Relaxed structures from a DFT study of interstitial H at the threading screw (c-type) dislocation in GaN (P63mc)

They can include metastable forms and reference structures, such as a clean host or a free molecule. Learned potentials proposed many of the starting structures, and made any amorphous part.

The defect in the dipole's cell (Ga336HN336, net moment 1 μB), relaxed in r2SCAN:
673
Lattice="17.5781 -19.2567 2.5678 20.6375 19.2567 -2.5087 0 0 10.3674" pbc="T T T"
N 15.39 13.275 -1.435
N 20.15 10.537 -1.256
N 23.317 10.563 -1.301
N 24.895 13.338 -1.29
N 18.564 13.287 -1.221
N 21.727 13.319 -1.172
N 20.122 16.075 -0.97
N 23.291 16.096 -0.998
Ga 13.754 8.682 -0.938
Ga 26.511 8.755 -0.861
Ga 15.352 11.431 -0.832
Ga 15.349 5.938 -0.671
Ga 24.921 5.992 -0.655
Ga 16.947 8.687 -0.7
Ga 23.33 8.728 -0.659
Ga 24.921 11.488 -0.724
Ga 20.142 8.705 -0.605
Ga 18.545 11.438 -0.641
Ga 21.733 11.466 -0.604
Ga 16.951 14.175 -0.622
Ga 18.548 5.953 -0.516
Ga 21.739 5.971 -0.508
Ga 20.131 14.204 -0.481
Ga 23.32 14.225 -0.515
Ga 16.961 3.206 -0.333
Ga 20.154 3.218 -0.279
Ga 23.337 3.238 -0.337
Ga 18.52 16.945 -0.278
N 4.242 3.236 -0.25
Ga 21.702 16.964 -0.239
Ga 12.199 0.461 0.018
Ga 15.391 0.466 -0.01
Ga 18.579 0.468 0.002
Ga 21.755 0.479 0.009
Ga 24.91 0.508 -0.02
N 7.49 3.222 0.056
N 9.26 0.388 0.234
Ga 2.626 2.286 0.233
N 32.852 3.264 0.157
Ga 23.392 -2.268 0.366
Ga 5.822 2.283 0.353
Ga 34.474 2.271 0.429
Ga 13.83 -2.278 0.486
N 9.05 5.935 0.493
Ga 26.57 -2.253 0.578
N 31.243 5.986 0.551
N 10.619 8.68 0.677
Ga 24.984 -5.029 0.76
N 8.947 -3.135 0.783
Ga 31.277 2.316 0.796
N 10.737 3.203 0.801
N 29.6 3.241 0.772
N 29.661 8.746 0.776
N 7.43 -5.91 0.931
Ga 12.248 -5.011 0.921
Ga 10.635 -2.236 0.943
Ga 9.047 2.38 0.868
Ga 7.39 5.023 0.868
Ga 32.894 5.062 0.941
N 12.223 5.928 0.959
N 28.069 5.983 0.991
N 13.795 8.673 1.017
Ga 28.15 -5.038 1.141
N 31.402 -3.2 1.065
Ga 8.983 7.763 1.137
N 26.486 8.743 1.094
N 15.397 11.405 1.12
Ga 10.654 -7.75 1.165
N 24.9 11.502 1.231
N 5.811 -3.156 1.317
N 15.377 5.904 1.286
N 24.913 5.952 1.301
N 16.971 8.665 1.253
N 20.149 8.687 1.348
N 23.32 8.717 1.295
N 18.569 11.426 1.311
N 21.732 11.473 1.35
N 17.008 14.144 1.33
Ga 29.743 -7.811 1.413
Ga 9.064 -4.972 1.374
N 34.555 -3.212 1.446
Ga 29.727 -2.279 1.43
N 13.804 3.126 1.43
N 26.521 3.165 1.375
Ga 10.583 5.013 1.381
Ga 29.716 5.056 1.406
N 18.56 5.919 1.439
N 21.741 5.937 1.446
N 23.31 14.254 1.44
Ga 7.476 -7.753 1.517
Ga 12.165 7.769 1.519
N 20.145 14.225 1.473
Ga 31.335 -5.063 1.631
N 16.98 3.156 1.624
N 23.348 3.176 1.621
Ga 28.115 7.824 1.587
Ga 13.759 10.511 1.617
N 7.159 -0.367 1.664
N 28.266 0.347 1.664
N 20.165 3.171 1.677
Ga 26.523 10.577 1.733
N 18.553 16.979 1.68
N 21.715 17.002 1.716
Ga 5.874 -5.022 1.79
N 1.019 -0.409 1.844
N 4.159 -0.388 1.804
N 32.906 -0.431 1.823
Ga 15.352 7.765 1.822
Ga 15.376 13.22 1.793
Ga 7.395 -2.248 1.891
N 36.073 -0.42 1.886
N 15.419 0.39 1.946
N 24.987 0.406 1.943
Ga 28.167 2.29 1.884
Ga 13.755 5.016 1.857
Ga 26.539 5.051 1.85
Ga 24.936 7.809 1.866
Ga 16.958 10.503 1.868
Ga 23.339 10.557 1.929
Ga 24.929 13.323 1.939
N 29.553 -0.35 1.968
N 12.253 0.284 1.974
N 18.597 0.414 1.957
N 21.785 0.42 1.967
Ga 12.232 2.214 2.049
Ga 18.552 7.776 1.986
Ga 21.748 7.793 2.003
Ga 20.154 10.524 1.977
Ga 18.569 13.24 2.013
Ga 32.934 -2.359 2.052
Ga 16.956 5.031 2.089
Ga 23.349 5.053 2.094
Ga 21.74 13.295 2.058
Ga 4.245 -2.276 2.185
N 2.611 2.351 2.19
Ga 20.155 5.042 2.16
Ga 23.321 16.058 2.23
N 15.396 -16.022 2.328
N 18.604 -16.023 2.257
N 17.023 -2.337 2.279
N 20.215 -2.328 2.256
N 23.415 -2.33 2.326
Ga 8.804 0.343 2.309
Ga 15.387 2.283 2.312
Ga 24.959 2.307 2.288
N 5.799 2.38 2.302
Ga 20.135 16.033 2.257
N 13.842 -2.36 2.437
Ga 18.573 2.295 2.393
Ga 21.765 2.303 2.395
N 34.439 2.346 2.391
N 17.002 -13.285 2.524
N 20.209 -13.288 2.516
N 18.619 -5.069 2.485
N 21.814 -5.068 2.524
N 18.61 -10.547 2.616
N 17.018 -7.805 2.641
N 20.215 -7.809 2.616
N 15.425 -5.075 2.592
N 26.64 -2.373 2.555
Ga 34.498 0.439 2.64
Ga 2.595 0.461 2.587
Ga 5.712 0.474 2.584
N 13.807 -13.262 2.711
N 23.42 -13.3 2.688
N 21.814 -10.553 2.682
N 15.413 -10.536 2.711
N 23.412 -7.813 2.743
N 25.005 -5.07 2.715
Ga 17.013 -0.454 2.698
Ga 26.576 -0.457 2.717
Ga 20.192 -0.448 2.698
Ga 23.381 -0.439 2.721
Ga 31.363 0.413 2.654
Ga 37.652 0.449 2.656
Ga 17.012 -16.975 2.808
N 13.819 -7.804 2.815
Ga 13.85 -0.458 2.753
N 8.962 2.269 2.826
N 31.247 2.305 2.803
N 7.419 5.054 2.822
N 25.012 -10.572 2.904
N 12.236 -5.083 2.873
N 10.681 -2.419 2.903
N 32.846 5.073 2.892
N 12.208 -10.52 2.951
N 26.592 -7.838 3.011
Ga 18.622 -3.2 2.977
Ga 21.806 -3.195 3.004
Ga 4.196 3.209 2.977
Ga 18.605 -14.223 3.071
Ga 21.789 -14.226 3.149
N 10.614 -7.758 3.123
N 28.176 -5.146 3.094
Ga 15.45 -3.205 3.071
Ga 10.717 -0.532 3.107
N 9.03 7.754 3.095
Ga 15.422 -14.222 3.161
Ga 20.201 -11.469 3.245
Ga 17.034 -5.954 3.211
Ga 20.212 -5.953 3.179
Ga 24.992 -3.186 3.163
Ga 17.02 -11.467 3.257
Ga 18.617 -8.711 3.264
Ga 21.796 -8.714 3.319
Ga 23.387 -5.955 3.296
N 9.012 -4.983 3.335
N 29.865 -2.651 3.345
Ga 7.373 3.174 3.269
Ga 32.856 3.189 3.326
N 10.627 4.963 3.343
Ga 23.38 -11.48 3.398
Ga 13.839 -11.445 3.428
Ga 15.438 -8.706 3.362
N 29.785 -7.836 3.369
Ga 13.858 -5.963 3.398
Ga 12.305 -3.233 3.372
N 29.656 5.015 3.365
Ga 24.967 -8.735 3.523
N 7.435 -7.744 3.474
N 12.206 7.738 3.477
N 28.076 7.803 3.541
Ga 12.244 -8.687 3.599
Ga 26.536 -5.999 3.578
N 31.416 -5.143 3.578
Ga 28.137 -3.328 3.642
N 13.793 10.508 3.574
Ga 10.656 -11.445 3.732
Ga 10.658 -5.921 3.742
N 5.845 -4.974 3.747
Ga 8.978 5.915 3.718
N 26.491 10.572 3.688
N 15.385 13.275 3.747
Ga 28.148 -8.739 3.844
N 7.428 -2.167 3.85
N 28.014 2.247 3.846
N 13.8 4.977 3.814
N 26.479 5.035 3.804
Ga 31.294 5.961 3.781
N 15.382 7.75 3.778
N 24.905 7.8 3.82
N 16.973 10.517 3.822
Ga 9.066 -8.679 3.929
Ga 29.596 -0.884 3.935
N 18.562 7.767 3.939
Ga 10.573 8.682 3.905
N 20.149 10.538 3.93
N 23.319 10.559 3.883
N 24.896 13.333 3.894
Ga 29.745 -6.006 3.987
Ga 9.079 -3.157 3.987
N 33.056 -2.467 3.977
N 12.243 2.173 3.993
Ga 10.564 3.13 3.994
Ga 29.698 3.179 4.009
N 16.975 5.003 4.043
N 23.32 5.033 4.047
N 21.736 7.786 3.955
Ga 29.705 8.735 4.003
N 18.557 13.29 3.968
N 21.724 13.32 4.012
N 4.252 -2.23 4.141
N 20.151 5.02 4.113
Ga 7.479 -5.92 4.158
N 24.897 2.277 4.24
Ga 12.156 5.919 4.186
Ga 28.116 5.975 4.203
Ga 13.753 8.681 4.246
N 20.11 16.081 4.213
N 23.286 16.095 4.186
Ga 31.376 -3.349 4.309
N 15.389 2.243 4.265
N 18.569 2.261 4.347
N 21.743 2.271 4.348
Ga 26.523 8.736 4.319
Ga 15.349 11.431 4.351
Ga 5.894 -3.171 4.542
N 31.327 -0.202 4.468
N 2.638 0.501 4.54
N 5.843 0.535 4.517
Ga 15.349 5.938 4.513
Ga 24.933 5.983 4.528
Ga 16.947 8.688 4.483
Ga 23.335 8.724 4.524
Ga 18.543 11.44 4.546
Ga 24.925 11.481 4.459
N 34.509 0.481 4.588
N 37.671 0.491 4.612
Ga 26.53 3.245 4.598
Ga 20.143 8.705 4.58
Ga 21.734 11.466 4.58
Ga 16.939 14.177 4.575
Ga 34.581 -3.341 4.697
N 13.78 -0.507 4.709
N 16.984 -0.491 4.653
N 20.167 -0.484 4.652
N 23.321 -0.483 4.674
N 26.394 -0.499 4.675
Ga 13.747 3.193 4.652
Ga 18.549 5.953 4.668
Ga 21.743 5.97 4.675
Ga 20.126 14.208 4.703
Ga 23.319 14.224 4.669
N 16.996 -16.917 4.768
Ga 23.341 3.237 4.845
N 18.606 -3.226 4.932
Ga 33.088 -0.752 4.878
Ga 7.501 -0.402 4.903
Ga 28.018 0.49 4.854
N 4.24 3.237 4.935
Ga 16.961 3.206 4.851
Ga 20.155 3.219 4.904
Ga 18.502 16.954 4.903
Ga 21.694 16.965 4.947
N 18.6 -14.176 5.026
N 15.398 -3.227 5.028
N 21.809 -3.227 4.961
Ga 4.251 -0.448 5.038
N 15.403 -14.182 5.118
N 21.797 -14.17 5.102
N 20.215 -5.966 5.134
N 25.014 -3.232 5.124
Ga 1.052 -0.463 5.076
Ga 36.092 -0.479 5.128
N 10.462 -0.403 5.088
N 17.006 -11.441 5.211
N 20.207 -11.441 5.198
N 18.612 -8.703 5.217
N 17.01 -5.962 5.165
Ga 12.198 0.46 5.202
Ga 15.39 0.465 5.174
Ga 18.576 0.468 5.186
Ga 21.747 0.479 5.194
Ga 24.89 0.508 5.167
N 7.49 3.224 5.24
N 15.408 -8.696 5.315
N 21.814 -8.71 5.273
N 23.419 -5.973 5.253
N 12.169 -3.198 5.335
N 32.79 3.306 5.303
N 23.408 -11.458 5.352
N 13.806 -11.434 5.381
N 13.8 -5.953 5.354
N 9.259 0.388 5.418
Ga 2.622 2.287 5.417
Ga 18.594 -16.052 5.486
N 25.012 -8.733 5.48
N 26.609 -5.985 5.538
Ga 17.014 -2.282 5.508
Ga 20.202 -2.28 5.484
Ga 5.821 2.284 5.537
Ga 15.41 -16.063 5.564
N 12.202 -8.689 5.555
N 28.221 -3.221 5.609
Ga 23.387 -2.269 5.552
Ga 34.413 2.276 5.609
Ga 20.192 -13.298 5.746
N 10.611 -11.452 5.69
N 10.592 -5.923 5.702
Ga 18.617 -5.032 5.716
Ga 13.829 -2.279 5.67
N 9.051 5.94 5.677
N 31.229 6.008 5.74
Ga 17.011 -13.301 5.754
Ga 18.609 -10.543 5.847
N 28.196 -8.747 5.802
Ga 20.208 -7.789 5.847
Ga 15.432 -5.031 5.823
Ga 21.802 -5.033 5.754
Ga 26.558 -2.248 5.76
Ga 13.837 -13.291 5.929
Ga 23.374 -13.309 5.915
Ga 15.429 -10.537 5.939
Ga 21.793 -10.548 5.912
N 9.023 -8.687 5.885
Ga 17.025 -7.785 5.871
N 29.786 -5.983 5.946
Ga 24.979 -5.03 5.945
N 10.621 8.692 5.861
Ga 13.838 -7.779 6.046
Ga 23.391 -7.795 5.973
N 8.946 -3.137 5.966
N 10.737 3.206 5.984
N 29.539 3.321 5.957
N 29.654 8.756 5.959
Ga 24.977 -10.567 6.134
N 7.43 -5.916 6.114
Ga 12.246 -5.013 6.104
Ga 10.634 -2.238 6.127
Ga 9.047 2.381 6.052
Ga 7.391 5.025 6.052
Ga 32.903 5.11 6.119
N 12.223 5.933 6.143
Ga 12.242 -10.529 6.177
Ga 26.565 -7.806 6.243
N 31.355 -3.203 6.248
N 28.029 6.022 6.155
N 13.795 8.683 6.201
Ga 10.652 -7.756 6.349
Ga 28.141 -5.04 6.334
Ga 31.158 0.316 6.308
Ga 8.987 7.769 6.321
N 26.473 8.757 6.273
N 15.393 11.43 6.305
Ga 31.271 2.658 6.363
N 16.968 8.675 6.437
N 24.894 11.507 6.413
N 5.809 -3.158 6.501
N 15.376 5.909 6.47
N 24.902 5.961 6.483
N 20.143 8.697 6.532
N 23.314 8.723 6.477
N 18.557 11.452 6.498
N 21.726 11.478 6.533
N 16.979 14.213 6.525
Ga 29.74 -7.814 6.597
Ga 9.063 -4.975 6.558
N 13.804 3.129 6.614
N 26.501 3.184 6.553
Ga 10.583 5.016 6.565
Ga 29.668 5.136 6.599
N 18.558 5.924 6.622
N 21.735 5.943 6.629
N 23.306 14.256 6.623
Ga 7.478 -7.759 6.7
N 34.522 -3.211 6.654
Ga 29.687 -2.314 6.662
Ga 12.166 7.775 6.703
N 20.139 14.233 6.655
Ga 31.327 -5.068 6.806
N 32.875 -0.466 6.846
N 7.157 -0.368 6.848
N 28.218 0.381 6.811
N 16.979 3.158 6.808
N 23.342 3.182 6.802
Ga 28.099 7.848 6.771
Ga 13.76 10.523 6.801
N 20.163 3.173 6.86
Ga 26.517 10.586 6.917
N 18.553 16.995 6.855
N 21.71 17.003 6.9
Ga 5.874 -5.024 6.973
N 1.003 -0.407 7.031
N 4.153 -0.388 6.988
Ga 13.755 5.019 7.04
Ga 26.525 5.067 7.038
Ga 15.351 7.771 7.006
Ga 24.929 7.817 7.05
Ga 15.369 13.248 6.982
Ga 7.393 -2.249 7.075
N 36.023 -0.403 7.085
N 29.498 -0.32 7.078
N 15.419 0.391 7.129
N 18.597 0.415 7.141
N 24.986 0.417 7.131
Ga 28.143 2.325 7.083
Ga 16.953 10.516 7.052
Ga 23.334 10.561 7.113
Ga 24.925 13.327 7.122
N 12.253 0.286 7.158
N 21.785 0.422 7.151
Ga 12.232 2.215 7.232
Ga 18.549 7.781 7.17
Ga 21.742 7.799 7.185
Ga 20.144 10.538 7.159
Ga 18.547 13.276 7.195
Ga 21.733 13.3 7.241
Ga 32.888 -2.328 7.259
Ga 16.955 5.034 7.272
Ga 20.152 5.045 7.344
Ga 23.342 5.058 7.277
N 18.596 -16.024 7.443
Ga 4.242 -2.277 7.369
N 20.218 -2.327 7.44
N 2.607 2.351 7.373
Ga 20.124 16.039 7.44
Ga 23.317 16.06 7.413
N 15.369 -16.032 7.524
N 17.024 -2.336 7.462
N 23.422 -2.325 7.511
Ga 8.802 0.343 7.493
Ga 15.386 2.284 7.495
Ga 24.952 2.317 7.473
N 5.797 2.379 7.486
N 13.842 -2.359 7.621
Ga 18.572 2.296 7.576
Ga 21.762 2.306 7.579
N 34.393 2.357 7.572
N 16.999 -13.287 7.708
N 20.208 -13.287 7.7
N 18.622 -5.068 7.669
N 21.819 -5.066 7.708
N 26.658 -2.339 7.74
N 18.611 -10.547 7.8
N 17.02 -7.803 7.824
N 20.218 -7.807 7.8
N 15.426 -5.074 7.776
Ga 34.381 0.434 7.822
Ga 2.586 0.461 7.77
Ga 5.708 0.473 7.768
Ga 37.624 0.45 7.841
N 23.422 -13.296 7.873
N 13.812 -13.247 7.884
N 21.816 -10.55 7.866
N 15.416 -10.532 7.892
N 23.417 -7.807 7.928
N 25.017 -5.056 7.9
Ga 13.85 -0.457 7.936
Ga 17.013 -0.453 7.882
Ga 20.193 -0.447 7.882
Ga 23.382 -0.435 7.905
Ga 26.581 -0.432 7.912
Ga 16.999 -16.976 7.994
N 13.82 -7.802 7.999
N 8.962 2.269 8.009
N 7.419 5.054 8.005
N 25.017 -10.56 8.09
N 12.207 -10.514 8.133
N 12.236 -5.082 8.056
N 10.681 -2.418 8.086
N 32.873 5.15 8.072
N 26.607 -7.806 8.199
Ga 18.625 -3.199 8.16
Ga 21.812 -3.192 8.188
N 31.18 2.66 8.224
Ga 4.193 3.208 8.16
Ga 15.417 -14.222 8.345
Ga 18.604 -14.223 8.255
Ga 21.789 -14.224 8.333
N 10.612 -7.755 8.306
N 28.213 -5.052 8.293
Ga 15.45 -3.204 8.255
Ga 25.013 -3.172 8.345
Ga 10.717 -0.531 8.29
N 9.031 7.756 8.279
Ga 17.019 -11.467 8.44
Ga 20.203 -11.468 8.429
Ga 18.619 -8.71 8.447
Ga 17.036 -5.953 8.394
Ga 20.215 -5.952 8.363
Ga 15.44 -8.702 8.544
Ga 21.801 -8.711 8.502
Ga 23.398 -5.947 8.48
N 9.011 -4.981 8.518
Ga 7.372 3.174 8.453
N 10.628 4.963 8.527
N 29.6 5.14 8.549
Ga 23.384 -11.474 8.581
Ga 13.843 -11.432 8.611
N 29.789 -7.81 8.554
Ga 13.859 -5.961 8.581
Ga 12.306 -3.231 8.555
N 29.946 -2.41 8.616
Ga 32.903 3.29 8.579
Ga 24.978 -8.719 8.707
N 7.431 -7.739 8.657
N 12.207 7.739 8.66
N 28.057 7.844 8.726
Ga 12.245 -8.681 8.782
Ga 26.568 -5.954 8.76
N 31.419 -5.085 8.759
N 13.796 10.51 8.756
Ga 10.653 -11.424 8.92
Ga 10.658 -5.918 8.926
N 5.842 -4.973 8.931
Ga 28.216 -3.209 8.854
Ga 8.979 5.915 8.901
N 26.484 10.587 8.872
Ga 28.154 -8.725 9.029
N 7.427 -2.167 9.034
N 27.99 2.295 9.023
N 13.8 4.977 8.998
N 26.466 5.058 8.994
Ga 31.289 5.989 8.959
N 15.383 7.75 8.961
N 24.899 7.809 9.004
N 16.975 10.516 9.004
Ga 9.063 -8.67 9.113
Ga 29.869 -0.511 9.06
H 31.506 1.196 9.081
N 18.561 7.767 9.123
N 21.734 7.787 9.138
Ga 10.574 8.684 9.088
Ga 29.757 -5.975 9.173
Ga 9.079 -3.156 9.171
N 32.995 -2.239 9.216
N 12.244 2.174 9.176
Ga 10.564 3.131 9.177
Ga 29.626 3.311 9.192
N 16.974 5.003 9.226
N 23.314 5.035 9.23
Ga 29.701 8.749 9.187
Ga 7.477 -5.916 9.342
N 4.251 -2.23 9.324
N 20.149 5.02 9.297
N 15.389 2.243 9.449
N 24.89 2.281 9.426
Ga 12.156 5.92 9.37
Ga 28.086 6.028 9.403
Ga 31.398 -3.291 9.503
N 18.569 2.261 9.53
N 21.741 2.271 9.532
Ga 5.892 -3.169 9.726
N 2.637 0.501 9.722
N 5.843 0.534 9.7
N 16.986 -0.49 9.836
N 20.172 -0.483 9.836
N 34.493 0.498 9.793
N 37.667 0.495 9.794
Ga 13.747 3.193 9.836
Ga 26.516 3.258 9.782
Ga 34.527 -3.233 9.866
N 13.781 -0.506 9.892
N 23.335 -0.481 9.857
N 26.438 -0.485 9.872
N 31.354 0.575 9.908
N 16.986 -16.915 9.95
N 18.608 -3.224 10.115
N 21.813 -3.225 10.145
Ga 7.502 -0.402 10.086
Ga 28.079 0.487 10.058
N 18.6 -14.176 10.209
N 15.399 -3.225 10.211
Ga 32.901 -0.476 10.218
Ga 4.25 -0.448 10.221
N 15.401 -14.178 10.3
N 21.797 -14.171 10.286
N 17.013 -5.958 10.348
N 20.217 -5.965 10.317
N 25.023 -3.227 10.306
Ga 1.047 -0.462 10.255
Ga 36.076 -0.476 10.29
N 10.463 -0.402 10.271
N 17.008 -11.44 10.394
N 20.208 -11.441 10.381
N 18.613 -8.702 10.4
N 23.423 -5.971 10.436
N 23.409 -11.457 10.535
N 15.413 -8.687 10.498
N 21.816 -8.709 10.456
N 13.801 -5.949 10.537
N 12.17 -3.196 10.518
N 13.817 -11.406 10.564
Ga 15.395 -16.067 10.735
Ga 18.588 -16.054 10.669
N 12.204 -8.678 10.738
N 25.015 -8.73 10.662
N 26.618 -5.977 10.716
Ga 17.016 -2.281 10.691
Ga 20.205 -2.279 10.667
N 28.25 -3.201 10.799
Ga 17.013 -13.302 10.936
Ga 20.192 -13.299 10.929
N 10.612 -11.423 10.875
N 10.593 -5.918 10.885
Ga 18.62 -5.03 10.899
Ga 21.804 -5.032 10.937
Ga 18.611 -10.543 11.03
N 28.2 -8.743 10.985
Ga 20.21 -7.788 11.03
Ga 15.434 -5.029 11.007
Ga 13.858 -13.254 11.122
Ga 23.374 -13.309 11.098
Ga 15.439 -10.523 11.125
Ga 21.794 -10.548 11.095
N 9.021 -8.674 11.069
Ga 17.028 -7.78 11.056
N 29.799 -5.976 11.129
Ga 13.841 -7.774 11.23
Ga 23.393 -7.794 11.156
Ga 24.978 -10.566 11.316
Ga 12.247 -10.516 11.362
Ga 26.567 -7.803 11.423
